Relaxed point defects in Mg4CdTe5 (P3m1)

Each is one defect in a periodic cell, named by the atoms that it adds and removes. Nearby atoms may have rearranged, and its site needn't be the most stable one. Unless it was free, the lattice is the bulk crystal's, which may come from another functional.

Ag in place of one Cd atom (AgCd17Mg72Te90, charge -1), relaxed in r2SCAN+rVV10:
180
Lattice="13.709 0 0 6.8545 11.8723 0 0 0 37.2344" pbc="T T T"
Te 4.577 2.645 0.888
Te 9.147 2.646 0.888
Te 13.717 2.651 0.888
Te 6.863 6.601 0.887
Te 11.432 6.604 0.888
Te 16.004 6.605 0.887
Te 9.15 10.561 0.888
Te 13.721 10.561 0.887
Te 18.291 10.562 0.888
Mg 4.56 2.631 3.683
Mg 9.131 2.63 3.683
Mg 13.7 2.631 3.683
Mg 6.844 6.587 3.682
Mg 11.413 6.585 3.683
Mg 15.984 6.586 3.682
Mg 9.129 10.545 3.682
Mg 13.7 10.545 3.682
Mg 18.27 10.545 3.683
Te 6.846 3.949 4.586
Te 11.416 3.947 4.59
Te 15.985 3.949 4.59
Te 9.128 7.907 4.586
Te 13.699 7.906 4.585
Te 18.269 7.906 4.587
Te 11.415 11.864 4.586
Te 15.985 11.863 4.587
Te 20.554 11.865 4.587
Mg 0.012 0.013 7.391
Mg 4.581 0.008 7.389
Mg 9.151 0.008 7.389
Mg 2.293 3.965 7.394
Mg 6.866 3.967 7.388
Mg 11.439 3.965 7.394
Mg 4.582 7.926 7.389
Mg 9.15 7.925 7.388
Mg 13.72 7.925 7.387
Te 4.583 2.646 8.285
Te 9.15 2.647 8.284
Te 13.721 2.646 8.297
Te 6.866 6.606 8.289
Te 11.435 6.608 8.285
Te 16.005 6.608 8.285
Te 9.151 10.563 8.287
Te 13.72 10.563 8.291
Te 18.292 10.563 8.287
Mg 4.561 2.627 11.094
Mg 9.128 2.628 11.093
Mg 13.7 2.628 11.115
Mg 6.845 6.585 11.099
Mg 11.413 6.587 11.094
Mg 15.985 6.588 11.094
Mg 9.131 10.542 11.096
Mg 13.7 10.541 11.101
Mg 18.269 10.542 11.096
Te 6.844 3.946 11.991
Te 2.286 3.955 11.975
Te 11.405 3.952 11.975
Te 9.13 7.905 11.994
Te 13.699 7.904 11.995
Te 18.269 7.905 11.991
Te 6.846 11.852 11.979
Te 11.417 11.861 11.997
Te 15.983 11.862 11.993
Mg 4.575 0.013 14.814
Mg 9.156 0.011 14.811
Mg 13.722 0.04 14.799
Mg 11.466 3.95 14.797
Mg 6.871 3.961 14.807
Mg 15.985 3.952 14.796
Mg 4.577 7.928 14.808
Mg 9.158 7.928 14.811
Mg 13.721 7.914 14.813
Te 13.727 2.649 15.642
Te 9.158 2.65 15.681
Te 4.584 2.653 15.683
Te 6.868 6.606 15.683
Te 11.434 6.598 15.683
Te 16.01 6.6 15.683
Te 9.146 10.564 15.684
Te 13.72 10.56 15.679
Te 18.296 10.564 15.68
Ag 13.691 2.617 18.411
Cd 4.509 2.65 18.535
Cd 9.167 2.649 18.534
Cd 11.398 6.516 18.535
Cd 15.984 6.521 18.535
Cd 6.837 6.577 18.53
Cd 13.686 10.528 18.522
Cd 9.063 10.559 18.537
Cd 18.308 10.56 18.534
Te 13.69 0.061 19.486
Te 6.844 3.933 19.497
Te 11.473 3.902 19.483
Te 15.927 3.91 19.49
Te 9.136 7.905 19.495
Te 13.697 7.889 19.494
Te 18.259 7.908 19.495
Te 11.405 11.859 19.493
Te 15.979 11.858 19.492
Mg 0.013 0.019 22.235
Mg 2.303 3.974 22.238
Mg 11.441 3.97 22.233
Mg 4.582 0.015 22.275
Mg 9.155 0.014 22.273
Mg 6.872 3.97 22.276
Mg 4.585 7.931 22.274
Mg 9.157 7.931 22.274
Mg 13.726 7.926 22.275
Te 4.585 2.654 23.184
Te 9.158 2.651 23.183
Te 13.726 2.655 23.177
Te 6.871 6.611 23.185
Te 11.44 6.608 23.181
Te 16.012 6.61 23.183
Te 9.149 10.57 23.179
Te 13.724 10.566 23.183
Te 18.295 10.569 23.178
Cd 4.55 2.622 25.996
Cd 9.124 2.622 25.995
Cd 13.69 2.624 25.981
Cd 6.837 6.578 26
Cd 11.407 6.576 25.993
Cd 15.978 6.579 25.995
Cd 9.12 10.538 25.992
Cd 13.694 10.533 25.999
Cd 18.263 10.538 25.99
Te 6.843 3.944 27.02
Te 11.413 3.946 27.019
Te 15.98 3.947 27.018
Te 9.129 7.904 27.016
Te 13.698 7.9 27.018
Te 18.267 7.906 27.018
Te 11.415 11.859 27.016
Te 15.984 11.86 27.017
Te 20.551 11.864 27.013
Mg 0.015 0.014 29.791
Mg 4.584 0.012 29.795
Mg 9.155 0.013 29.796
Mg 2.299 3.97 29.795
Mg 6.87 3.97 29.798
Mg 11.439 3.971 29.796
Mg 4.584 7.929 29.796
Mg 9.153 7.929 29.795
Mg 13.723 7.927 29.797
Te 4.584 2.65 30.719
Te 9.155 2.651 30.72
Te 13.723 2.65 30.719
Te 6.869 6.61 30.72
Te 11.437 6.61 30.721
Te 16.009 6.609 30.719
Te 9.152 10.567 30.718
Te 13.724 10.566 30.718
Te 18.296 10.567 30.716
Mg 4.559 2.628 33.502
Mg 9.129 2.628 33.503
Mg 13.698 2.628 33.502
Mg 6.844 6.585 33.504
Mg 11.413 6.585 33.504
Mg 15.983 6.586 33.503
Mg 9.128 10.544 33.503
Mg 13.699 10.542 33.502
Mg 18.27 10.544 33.501
Te 6.844 3.946 34.424
Te 11.414 3.947 34.423
Te 15.984 3.947 34.422
Te 9.128 7.905 34.424
Te 13.698 7.904 34.423
Te 18.268 7.906 34.422
Te 11.414 11.862 34.422
Te 15.984 11.861 34.422
Te 20.554 11.864 34.425
Mg 0.012 0.011 37.214
Mg 4.58 0.007 37.211
Mg 9.151 0.008 37.211
Mg 2.294 3.966 37.211
Mg 6.862 3.963 37.212
Mg 11.431 3.966 37.212
Mg 4.58 7.923 37.211
Mg 9.147 7.922 37.212
Mg 13.717 7.922 37.212

Ag in place of one Cd atom (AgCd17Mg72Te90, atomic moments summing to 0.7 μB), relaxed in r2SCAN+rVV10:
180
Lattice="13.709 0 0 6.8545 11.8723 0 0 0 37.2344" pbc="T T T"
Te 4.581 2.645 0.899
Te 9.151 2.647 0.9
Te 13.722 2.648 0.901
Te 6.868 6.601 0.9
Te 11.437 6.603 0.9
Te 16.007 6.604 0.899
Te 9.154 10.561 0.902
Te 13.722 10.561 0.899
Te 18.291 10.56 0.901
Mg 4.56 2.626 3.692
Mg 9.131 2.625 3.694
Mg 13.7 2.626 3.694
Mg 6.845 6.583 3.694
Mg 11.415 6.583 3.693
Mg 15.983 6.582 3.693
Mg 9.13 10.54 3.694
Mg 13.699 10.54 3.693
Mg 18.27 10.539 3.695
Te 6.845 3.944 4.604
Te 11.415 3.945 4.604
Te 15.984 3.944 4.605
Te 9.13 7.901 4.605
Te 13.698 7.902 4.604
Te 18.268 7.899 4.605
Te 6.846 11.86 4.602
Te 11.414 11.861 4.603
Te 15.983 11.858 4.604
Mg 0.018 0.01 7.397
Mg 4.586 0.007 7.396
Mg 9.157 0.008 7.397
Mg 2.3 3.964 7.399
Mg 6.872 3.964 7.397
Mg 11.443 3.963 7.399
Mg 4.587 7.924 7.398
Mg 9.156 7.923 7.398
Mg 13.723 7.921 7.398
Te 4.588 2.646 8.305
Te 9.156 2.647 8.309
Te 13.726 2.646 8.318
Te 6.872 6.602 8.309
Te 11.438 6.601 8.31
Te 16.011 6.605 8.307
Te 9.157 10.561 8.309
Te 13.727 10.56 8.308
Te 18.299 10.563 8.309
Mg 4.562 2.621 11.097
Mg 9.138 2.622 11.101
Mg 13.703 2.618 11.116
Mg 6.85 6.577 11.101
Mg 11.418 6.572 11.104
Mg 15.986 6.574 11.099
Mg 9.13 10.533 11.103
Mg 13.7 10.534 11.101
Mg 18.276 10.535 11.102
Te 2.284 3.94 12.005
Te 6.849 3.936 12.01
Te 11.416 3.939 12.014
Te 4.561 7.894 12.009
Te 9.135 7.894 12.015
Te 13.702 7.895 12.014
Te 6.849 11.848 12.012
Te 11.416 11.855 12.012
Te 15.985 11.853 12.009
Mg 0.035 0.038 14.81
Mg 4.582 0 14.806
Mg 9.165 0.003 14.803
Mg 2.28 3.942 14.8
Mg 11.497 3.94 14.811
Mg 6.884 3.957 14.803
Mg 4.589 7.918 14.803
Mg 9.174 7.915 14.81
Mg 13.724 7.905 14.809
Te 4.592 2.645 15.698
Te 9.176 2.645 15.696
Te 13.745 2.637 15.713
Te 6.878 6.599 15.698
Te 11.446 6.583 15.709
Te 16.018 6.589 15.703
Te 9.16 10.549 15.705
Te 13.73 10.552 15.698
Te 18.311 10.559 15.693
Cd 4.519 2.593 18.519
Cd 9.17 2.616 18.52
Ag 13.669 2.575 18.473
Cd 11.394 6.518 18.534
Cd 15.956 6.53 18.524
Cd 6.849 6.57 18.52
Cd 9.086 10.516 18.53
Cd 13.687 10.509 18.52
Cd 18.301 10.544 18.521
Te 0.025 0.022 19.521
Te 6.846 3.927 19.519
Te 11.491 3.921 19.522
Te 15.918 3.889 19.516
Te 4.556 7.885 19.52
Te 9.137 7.882 19.526
Te 13.691 7.877 19.527
Te 11.409 11.836 19.525
Te 15.993 11.846 19.523
Mg 0.028 0.003 22.291
Mg 4.587 0.004 22.323
Mg 9.162 0.006 22.323
Mg 2.295 3.96 22.314
Mg 6.88 3.967 22.327
Mg 11.451 3.968 22.297
Mg 4.592 7.924 22.324
Mg 9.165 7.924 22.315
Mg 13.726 7.918 22.322
Te 4.59 2.648 23.197
Te 9.167 2.648 23.201
Te 13.727 2.639 23.205
Te 6.879 6.608 23.201
Te 11.444 6.602 23.203
Te 16.016 6.602 23.2
Te 9.16 10.559 23.206
Te 13.73 10.559 23.204
Te 18.306 10.564 23.2
Cd 4.55 2.612 26.03
Cd 9.122 2.613 26.03
Cd 13.689 2.614 26.028
Cd 6.837 6.571 26.03
Cd 11.405 6.572 26.027
Cd 15.975 6.571 26.03
Cd 9.121 10.529 26.028
Cd 13.692 10.526 26.033
Cd 18.262 10.529 26.028
Te 6.842 3.938 27.028
Te 11.411 3.942 27.028
Te 15.983 3.941 27.028
Te 4.558 7.897 27.026
Te 9.128 7.897 27.027
Te 13.697 7.894 27.029
Te 6.844 11.854 27.029
Te 11.416 11.852 27.027
Te 15.983 11.853 27.028
Mg 0.018 0.011 29.82
Mg 4.587 0.01 29.82
Mg 9.158 0.012 29.82
Mg 2.302 3.969 29.821
Mg 6.872 3.969 29.821
Mg 11.443 3.968 29.82
Mg 4.588 7.926 29.819
Mg 9.158 7.926 29.819
Mg 13.726 7.925 29.821
Te 4.587 2.648 30.726
Te 13.727 2.649 30.727
Te 9.158 2.65 30.726
Te 6.874 6.608 30.726
Te 11.441 6.607 30.727
Te 16.012 6.608 30.725
Te 9.156 10.564 30.726
Te 13.728 10.564 30.724
Te 18.298 10.565 30.724
Mg 4.559 2.624 33.519
Mg 9.128 2.623 33.52
Mg 13.697 2.623 33.519
Mg 6.843 6.582 33.519
Mg 11.413 6.582 33.52
Mg 15.981 6.579 33.518
Mg 9.128 10.538 33.519
Mg 13.697 10.539 33.518
Mg 18.268 10.539 33.518
Te 6.843 3.943 34.431
Te 11.413 3.943 34.431
Te 15.982 3.94 34.432
Te 9.128 7.9 34.431
Te 13.698 7.901 34.431
Te 18.265 7.899 34.43
Te 11.411 11.857 34.43
Te 15.982 11.856 34.431
Te 20.553 11.858 34.433
Mg 0.013 0.008 37.227
Mg 4.582 0.007 37.223
Mg 9.152 0.008 37.225
Mg 2.297 3.965 37.225
Mg 6.866 3.964 37.224
Mg 11.436 3.965 37.224
Mg 4.583 7.922 37.224
Mg 9.151 7.922 37.225
Mg 13.721 7.923 37.225

Tl in place of one Mg atom (Cd8Mg31Te40Tl, charge -1), relaxed in r2SCAN+rVV10:
80
Lattice="9.1393 0 0 4.5697 7.9149 0 0 0 37.2344" pbc="T T T"
Mg 4.558 0.008 0.02
Te 9.158 2.571 0.947
Te 4.565 2.656 0.933
Te 6.872 6.529 0.925
Te 11.416 6.565 0.919
Mg 4.539 2.622 3.699
Mg 9.12 2.589 3.715
Mg 6.834 6.546 3.695
Mg 11.392 6.563 3.69
Te 6.832 3.91 4.643
Te 11.391 3.928 4.644
Te 4.544 7.86 4.635
Te 9.107 7.892 4.624
Mg 0.018 0.005 7.417
Mg 4.586 0.025 7.409
Mg 2.306 3.974 7.425
Mg 6.869 3.965 7.423
Te 9.163 2.65 8.327
Te 6.88 6.61 8.328
Te 11.439 6.618 8.337
Te 4.589 2.657 8.361
Mg 9.125 2.635 11.115
Mg 6.845 6.586 11.117
Mg 11.404 6.589 11.129
Mg 4.552 2.631 11.161
Te 6.846 3.952 12.029
Te 11.395 3.953 12.036
Te 9.119 7.897 12.038
Te 13.695 7.907 12.005
Mg 4.58 0.022 14.849
Mg 9.159 0.045 14.8
Mg 6.898 4.014 14.84
Mg 11.417 4.007 14.847
Te 4.594 2.69 15.616
Te 9.159 2.662 15.743
Te 6.854 6.653 15.736
Te 11.46 6.654 15.705
Cd 4.567 2.689 18.45
Cd 9.119 2.538 18.61
Cd 6.717 6.689 18.602
Cd 11.496 6.687 18.573
Te 4.559 0.062 19.404
Te 6.849 4.004 19.447
Te 11.43 4.003 19.41
Te 9.115 0.036 19.83
Mg 4.6 0.16 22.19
Mg 6.786 4.062 22.223
Mg 11.494 4.1 22.193
Te 9.155 2.953 23.035
Mg 9.168 0.175 23.074
Te 6.985 6.668 23.069
Te 11.352 6.688 23.121
Te 4.559 2.751 23.234
Cd 9.152 3.062 25.884
Cd 6.996 6.64 25.925
Cd 11.321 6.725 25.987
Te 9.192 0.261 26.092
Cd 4.515 2.757 26.096
Te 4.563 0.144 27.141
Te 6.844 4.085 27.083
Te 11.431 4.158 27.143
Tl 4.618 6.527 28.987
Mg 7.136 3.762 29.947
Mg 4.564 0.061 29.975
Mg 11.198 3.887 30.004
Te 9.231 2.061 30.552
Te 4.576 2.767 30.72
Te 7.12 6.369 30.864
Te 11.253 6.507 30.878
Mg 9.139 2.396 33.302
Mg 4.536 2.597 33.491
Mg 6.863 6.424 33.571
Mg 11.315 6.494 33.591
Te 6.906 3.75 34.43
Te 11.328 3.816 34.427
Te 4.54 7.729 34.456
Te 9.062 7.893 34.51
Mg 6.89 3.882 37.192
Mg 11.396 3.92 37.188
Mg 4.584 7.853 37.205

Tl in place of one Mg atom (Cd18Mg71Te90Tl, charge +1), relaxed in r2SCAN+rVV10:
180
Lattice="13.709 0 0 6.8545 11.8723 0 0 0 37.2344" pbc="T T T"
Mg 0.01 0.004 0.04
Mg 4.581 0 0.022
Mg 9.144 0 0.022
Mg 2.292 3.963 0.023
Mg 6.857 3.957 0.016
Mg 11.422 3.959 0.025
Mg 4.578 7.915 0.022
Mg 9.145 7.908 0.021
Mg 13.714 7.913 0.017
Te 4.574 2.638 0.908
Te 9.14 2.637 0.908
Te 13.713 2.646 0.909
Te 6.86 6.593 0.908
Te 11.431 6.596 0.911
Te 16.001 6.601 0.907
Te 9.151 10.549 0.907
Te 13.718 10.551 0.908
Te 18.286 10.554 0.909
Mg 4.557 2.626 3.713
Mg 9.126 2.623 3.713
Mg 13.696 2.627 3.715
Mg 6.842 6.582 3.713
Mg 11.412 6.583 3.715
Mg 15.981 6.584 3.712
Mg 9.13 10.538 3.714
Mg 13.697 10.539 3.713
Mg 18.267 10.538 3.717
Te 6.842 3.944 4.608
Te 11.411 3.944 4.607
Te 15.981 3.945 4.606
Te 9.127 7.901 4.608
Te 13.696 7.902 4.608
Te 18.266 7.899 4.609
Te 11.413 11.86 4.606
Te 15.982 11.857 4.608
Te 20.553 11.86 4.603
Mg 0.009 0.007 7.402
Mg 4.577 0.007 7.405
Mg 9.149 0.006 7.407
Mg 2.294 3.964 7.405
Mg 6.864 3.964 7.406
Mg 11.434 3.963 7.406
Mg 4.579 7.922 7.408
Mg 9.149 7.922 7.407
Mg 13.718 7.922 7.406
Te 4.578 2.645 8.309
Te 9.148 2.645 8.309
Te 13.719 2.642 8.308
Te 6.865 6.602 8.309
Te 11.434 6.601 8.309
Te 16.002 6.602 8.309
Te 9.146 10.561 8.309
Te 13.717 10.561 8.309
Te 18.29 10.561 8.309
Mg 4.557 2.627 11.102
Mg 9.128 2.625 11.102
Mg 13.697 2.625 11.102
Mg 6.843 6.583 11.102
Mg 11.412 6.583 11.102
Mg 15.98 6.583 11.102
Mg 9.128 10.541 11.102
Mg 13.696 10.541 11.101
Mg 18.268 10.54 11.102
Te 6.843 3.944 12.013
Te 11.413 3.945 12.012
Te 15.98 3.945 12.014
Te 9.128 7.902 12.012
Te 13.696 7.903 12.012
Te 18.266 7.9 12.01
Te 11.412 11.86 12.014
Te 15.981 11.858 12.012
Te 20.553 11.86 12.015
Mg 0.012 0.009 14.802
Mg 4.581 0.009 14.801
Mg 9.148 0.01 14.799
Mg 2.297 3.967 14.802
Mg 6.864 3.965 14.802
Mg 11.435 3.966 14.8
Mg 4.581 7.921 14.799
Mg 9.15 7.921 14.8
Mg 13.72 7.923 14.8
Te 4.58 2.645 15.701
Te 9.15 2.647 15.7
Te 13.721 2.648 15.697
Te 6.865 6.603 15.7
Te 11.435 6.604 15.699
Te 16.005 6.605 15.7
Te 9.151 10.561 15.696
Te 13.72 10.561 15.699
Te 18.289 10.561 15.692
Cd 4.547 2.616 18.52
Cd 9.113 2.616 18.518
Cd 13.687 2.623 18.516
Cd 6.831 6.572 18.519
Cd 11.403 6.576 18.518
Cd 15.973 6.575 18.518
Cd 9.123 10.53 18.515
Cd 13.689 10.529 18.518
Cd 18.254 10.529 18.511
Te 6.835 3.939 19.529
Te 11.404 3.941 19.523
Te 15.978 3.942 19.528
Te 9.122 7.898 19.524
Te 13.694 7.897 19.528
Te 18.263 7.899 19.529
Te 11.411 11.855 19.529
Te 15.979 11.854 19.526
Te 20.548 11.857 19.517
Mg 0.014 0.01 22.286
Mg 4.589 0.011 22.303
Mg 9.144 0.008 22.301
Mg 2.304 3.975 22.301
Mg 6.859 3.965 22.305
Mg 11.426 3.97 22.297
Mg 4.582 7.92 22.303
Mg 9.149 7.918 22.298
Mg 13.722 7.925 22.304
Te 4.576 2.645 23.208
Te 9.146 2.644 23.195
Te 13.72 2.648 23.187
Te 6.865 6.603 23.203
Te 11.436 6.605 23.199
Te 16.006 6.609 23.211
Te 9.149 10.562 23.196
Te 13.721 10.559 23.213
Te 18.296 10.567 23.201
Cd 4.543 2.611 26.019
Cd 9.085 2.602 26.002
Cd 13.687 2.7 25.989
Cd 6.822 6.554 26.013
Cd 11.401 6.569 26.01
Cd 15.971 6.579 26.024
Cd 9.193 10.484 26.001
Cd 13.689 10.511 26.025
Cd 18.188 10.488 26.003
Te 6.847 11.859 26.91
Te 6.826 3.931 27.045
Te 11.379 3.927 27.015
Te 15.981 3.945 27.045
Te 4.56 7.889 27.05
Te 9.114 7.877 27.033
Te 13.686 7.882 27.04
Te 11.421 11.854 27.047
Te 15.97 11.853 27.045
Tl 0.06 0.036 29.763
Mg 4.627 0.009 29.82
Mg 9.12 0.002 29.82
Mg 6.828 3.938 29.828
Mg 2.326 4.001 29.816
Mg 11.333 3.953 29.779
Mg 9.136 7.832 29.801
Mg 4.597 7.889 29.824
Mg 13.71 7.895 29.819
Te 4.546 2.623 30.749
Te 9.109 2.618 30.747
Te 6.857 6.571 30.747
Te 11.435 6.568 30.743
Te 13.723 10.525 30.749
Te 13.687 2.734 30.774
Te 16.006 6.618 30.752
Te 9.209 10.488 30.778
Te 18.28 10.546 30.772
Mg 9.107 2.612 33.55
Mg 6.835 6.565 33.548
Mg 11.408 6.565 33.547
Mg 4.549 2.616 33.551
Mg 13.686 2.628 33.623
Mg 15.977 6.584 33.556
Mg 9.13 10.524 33.625
Mg 13.697 10.518 33.553
Mg 18.273 10.537 33.613
Te 6.829 3.933 34.444
Te 11.388 3.933 34.448
Te 15.98 3.945 34.446
Te 4.558 7.892 34.447
Te 9.121 7.878 34.443
Te 13.686 7.884 34.446
Te 15.975 11.847 34.445
Te 11.42 11.851 34.444
Te 6.849 11.859 34.453

Tl in place of one Mg atom (Cd18Mg71Te90Tl, atomic moments summing to 0.6 μB), relaxed in r2SCAN+rVV10:
180
Lattice="13.709 0 0 6.8545 11.8723 0 0 0 37.2344" pbc="T T T"
Mg 0.007 0.005 0.005
Mg 4.581 0.007 0.025
Mg 9.142 0.007 0.024
Mg 2.298 3.966 0.029
Mg 6.859 3.96 0.003
Mg 11.422 3.964 0.032
Mg 4.578 7.915 0.026
Mg 9.143 7.912 0.028
Mg 13.715 7.92 0.011
Te 4.58 2.644 0.93
Te 9.138 2.644 0.932
Te 13.715 2.641 0.923
Te 6.859 6.592 0.931
Te 11.434 6.603 0.932
Te 15.997 6.604 0.932
Te 9.144 10.558 0.923
Te 13.716 10.554 0.931
Te 18.288 10.559 0.924
Mg 4.56 2.627 3.718
Mg 9.126 2.629 3.72
Mg 13.695 2.63 3.714
Mg 6.843 6.583 3.72
Mg 11.415 6.588 3.72
Mg 15.982 6.586 3.72
Mg 9.13 10.542 3.714
Mg 13.7 10.541 3.719
Mg 18.268 10.544 3.716
Te 6.843 3.946 4.63
Te 11.412 3.949 4.625
Te 15.982 3.946 4.621
Te 9.128 7.905 4.626
Te 13.699 7.905 4.63
Te 18.268 7.907 4.625
Te 11.415 11.861 4.623
Te 15.985 11.863 4.626
Te 20.555 11.863 4.615
Mg 0.01 0.009 7.405
Mg 4.576 0.009 7.411
Mg 9.15 0.008 7.415
Mg 2.294 3.965 7.41
Mg 6.864 3.967 7.417
Mg 11.436 3.964 7.413
Mg 4.58 7.925 7.413
Mg 9.15 7.924 7.414
Mg 13.719 7.924 7.416
Te 4.578 2.647 8.319
Te 9.15 2.646 8.319
Te 13.719 2.642 8.319
Te 6.865 6.606 8.32
Te 11.434 6.602 8.317
Te 16.003 6.603 8.317
Te 9.144 10.562 8.319
Te 13.716 10.563 8.318
Te 18.291 10.563 8.318
Mg 4.558 2.628 11.107
Mg 9.13 2.626 11.107
Mg 13.699 2.626 11.107
Mg 6.844 6.586 11.108
Mg 11.413 6.584 11.105
Mg 15.982 6.584 11.105
Mg 9.129 10.543 11.107
Mg 13.697 10.543 11.105
Mg 18.27 10.543 11.107
Te 6.845 3.946 12.011
Te 11.415 3.947 12.013
Te 15.982 3.947 12.014
Te 9.13 7.905 12.013
Te 13.698 7.905 12.011
Te 18.267 7.905 12.012
Te 11.413 11.862 12.015
Te 15.983 11.859 12.012
Te 20.554 11.862 12.018
Mg 0.013 0.01 14.807
Mg 4.581 0.01 14.806
Mg 9.15 0.009 14.803
Mg 2.296 3.967 14.805
Mg 6.865 3.967 14.801
Mg 11.436 3.966 14.804
Mg 4.581 7.925 14.803
Mg 9.151 7.925 14.804
Mg 13.72 7.924 14.801
Te 4.581 2.648 15.693
Te 9.149 2.647 15.691
Te 13.721 2.648 15.696
Te 6.865 6.604 15.693
Te 11.436 6.605 15.691
Te 16.004 6.606 15.692
Te 9.151 10.563 15.697
Te 13.719 10.561 15.693
Te 18.29 10.563 15.692
Cd 4.554 2.62 18.519
Cd 9.113 2.621 18.518
Cd 13.69 2.62 18.525
Cd 6.833 6.569 18.519
Cd 11.407 6.578 18.518
Cd 15.975 6.578 18.519
Cd 9.12 10.537 18.526
Cd 13.693 10.529 18.519
Cd 18.263 10.536 18.521
Te 6.837 3.94 19.53
Te 11.402 3.943 19.51
Te 15.983 3.944 19.514
Te 9.121 7.896 19.509
Te 13.696 7.896 19.526
Te 18.265 7.899 19.513
Te 11.417 11.856 19.512
Te 15.978 11.858 19.511
Te 20.548 11.859 19.525
Mg 0.017 0.015 22.32
Mg 4.599 0.017 22.3
Mg 9.14 0.014 22.3
Mg 2.31 3.981 22.301
Mg 6.867 3.968 22.323
Mg 11.424 3.978 22.298
Mg 4.579 7.914 22.3
Mg 9.155 7.912 22.297
Mg 13.723 7.928 22.319
Te 13.721 2.674 23.149
Te 9.171 10.554 23.147
Te 4.581 2.649 23.207
Te 9.152 2.647 23.205
Te 6.866 6.608 23.202
Te 11.437 6.607 23.205
Te 16.006 6.608 23.213
Te 13.723 10.564 23.214
Te 18.28 10.557 23.15
Cd 4.544 2.613 26.038
Cd 9.113 2.613 26.034
Cd 13.687 2.674 25.973
Cd 6.829 6.568 26.031
Cd 11.405 6.576 26.035
Cd 15.978 6.576 26.044
Cd 9.168 10.501 25.971
Cd 13.691 10.532 26.045
Cd 18.209 10.504 25.974
Te 20.548 11.853 26.775
Te 6.834 3.936 27.04
Te 11.401 3.939 27.03
Te 15.974 3.939 27.041
Te 9.118 7.892 27.028
Te 13.693 7.894 27.042
Te 18.266 7.9 27.039
Te 11.406 11.851 27.041
Te 15.979 11.854 27.042
Tl 0.038 0.038 29.804
Mg 9.127 0.002 29.838
Mg 6.85 3.949 29.837
Mg 2.312 4 29.834
Mg 11.395 3.989 29.822
Mg 4.57 7.9 29.834
Mg 9.147 7.876 29.82
Mg 13.717 7.919 29.839
Mg 11.467 11.869 29.836
Te 4.564 2.632 30.741
Te 9.14 2.638 30.742
Te 6.856 6.588 30.739
Te 11.428 6.603 30.745
Te 13.709 2.88 30.848
Te 16.002 6.613 30.751
Te 9.329 10.44 30.838
Te 18.143 10.472 30.823
Te 13.724 10.551 30.75
Mg 4.551 2.622 33.538
Mg 9.122 2.622 33.538
Mg 6.837 6.579 33.536
Mg 11.408 6.582 33.541
Mg 15.98 6.584 33.543
Mg 13.695 10.539 33.541
Mg 13.69 2.656 33.614
Mg 9.146 10.522 33.605
Mg 18.247 10.528 33.595
Te 6.837 3.942 34.443
Te 20.552 11.862 34.438
Te 2.288 3.954 34.479
Te 11.384 3.954 34.48
Te 4.559 7.886 34.475
Te 9.119 7.878 34.477
Te 13.693 7.901 34.453
Te 11.424 11.868 34.475
Te 15.967 11.868 34.472

P in place of one Te atom (Cd8Mg32PTe39, charge +1), relaxed in r2SCAN+rVV10:
80
Lattice="9.1393 0 0 4.5697 7.9149 0 0 0 37.2344" pbc="T T T"
Mg 2.327 3.955 0.017
Te 11.477 6.617 0.841
Te 4.635 2.654 0.855
Te 9.153 2.692 0.875
Te 6.89 6.652 0.893
Mg 4.577 2.633 3.67
Mg 9.127 2.644 3.686
Mg 6.85 6.606 3.702
Mg 11.424 6.592 3.66
Te 9.121 0.002 4.581
Te 2.284 3.949 4.563
Te 6.841 3.963 4.587
Te 9.144 7.91 4.578
Mg 4.592 0.018 7.377
Mg 9.148 0.025 7.379
Mg 2.302 3.975 7.363
Mg 6.866 3.983 7.384
Te 4.586 2.659 8.287
Te 9.158 2.668 8.29
Te 6.871 6.627 8.287
Te 11.445 6.61 8.292
Mg 4.542 2.618 11.07
Mg 9.115 2.625 11.075
Mg 6.826 6.584 11.071
Mg 11.401 6.569 11.076
Te 6.82 3.941 11.997
Te 11.399 3.931 12.02
Te 9.114 7.89 12.003
Te 13.675 7.897 12.005
Mg 9.112 0.009 14.779
Mg 2.289 3.943 14.797
Mg 6.829 3.966 14.768
Mg 9.138 7.9 14.772
Te 4.577 2.614 15.722
Te 9.115 2.654 15.686
Te 6.836 6.61 15.688
Te 11.416 6.584 15.721
Cd 4.523 2.524 18.521
Cd 9.015 2.591 18.476
Cd 6.75 6.545 18.476
Cd 11.311 6.499 18.52
Te 2.226 3.849 19.499
Te 13.608 7.882 19.508
Te 6.774 3.947 19.566
Te 9.052 7.82 19.611
Mg 9.101 0.102 22.242
Mg 2.279 3.804 22.234
Mg 6.759 4.086 22.324
Mg 9.076 7.834 22.378
Te 11.447 6.465 23.104
Te 4.593 2.562 23.229
Te 9.043 2.727 23.242
Te 6.691 6.717 23.419
Cd 11.268 5.697 25.732
Cd 4.951 2.564 26.008
Cd 8.947 2.552 26.032
Cd 5.4 6.626 25.972
Te 6.878 4.404 27
Te 2.424 3.341 27.111
Te 5.92 0.057 27.181
P 8.463 0.375 27.27
Mg 9.12 0.157 29.78
Mg 6.881 4.157 29.819
Mg 2.412 3.845 29.922
Mg 9.52 7.881 30.033
Te 6.979 6.853 30.527
Te 4.76 2.63 30.746
Te 9.135 2.784 30.699
Te 11.712 6.442 30.855
Mg 6.886 6.691 33.401
Mg 9.124 2.684 33.533
Mg 4.652 2.632 33.578
Mg 11.513 6.53 33.67
Te 0.049 0.045 34.4
Te 2.323 3.873 34.434
Te 6.873 4.073 34.374
Te 9.196 7.886 34.381
Mg 4.607 0.011 37.21
Mg 0.048 0.054 37.225
Mg 6.884 4.031 37.207
